Relaxed crystal structures

NaCa2Al6 (I41/amd), relaxed in r2SCAN:
{"group": "I4_1/amd", "origin": 2, "cell": {"a": 5.632, "c": 23.807}, "sites": [["Na", "4a", 0, 0.75, 0.125], ["Ca", "8e", 0, 0.25, 0.2064], ["Al", "8c", 0, 0, 0], ["Al", "16h", 0, 0.0037, 0.3321]]}

NaCaAl4 (R-3m), relaxed in r2SCAN:
{"group": "R-3m", "cell": {"a": 5.606, "c": 27.556}, "sites": [["Ca", "6c", 0, 0, 0.0637], ["Na", "6c", 0, 0, 0.439], ["Al", "6c", 0, 0, 0.2497], ["Al", "9e", 0.5, 0, 0], ["Al", "9d", 0.5, 0, 0.5]]}

NaCaAl4 (Pmma), relaxed in r2SCAN:
{"group": "Pmma", "cell": {"a": 5.632, "b": 5.603, "c": 7.955}, "sites": [["Na", "2e", 0.25, 0, 0.1165], ["Ca", "2f", 0.25, 0.5, 0.3687], ["Al", "2c", 0, 0, 0.5], ["Al", "2b", 0, 0.5, 0], ["Al", "4k", 0.25, 0.2555, 0.7447]]}

NaCaAl4 (P63mc), relaxed in r2SCAN:
{"group": "P6_3mc", "cell": {"a": 5.652, "c": 9.057}, "sites": [["Ca", "2b", "1/3", "2/3", 0.063], ["Na", "2b", "1/3", "2/3", 0.4333], ["Al", "2a", 0, 0, 0.0006], ["Al", "6c", 0.8304, 0.1696, 0.2471]]}

NaCaAl4 (R3m), relaxed in r2SCAN:
{"group": "R3m", "cell": {"a": 5.662, "c": 40.624}, "sites": [["Ca", "3a", 0, 0, 0.958], ["Ca", "3a", 0, 0, 0.1803], ["Ca", "3a", 0, 0, 0.7358], ["Na", "3a", 0, 0, 0.0404], ["Na", "3a", 0, 0, 0.2632], ["Na", "3a", 0, 0, 0.8185], ["Al", "3a", 0, 0, 0.3905], ["Al", "3a", 0, 0, 0.5001], ["Al", "3a", 0, 0, 0.6086], ["Al", "9b", 0.5001, 0.4999, -0.0009], ["Al", "9b", 0.5034, 0.4966, 0.2212], ["Al", "9b", 0.4968, 0.5032, 0.7774]]}
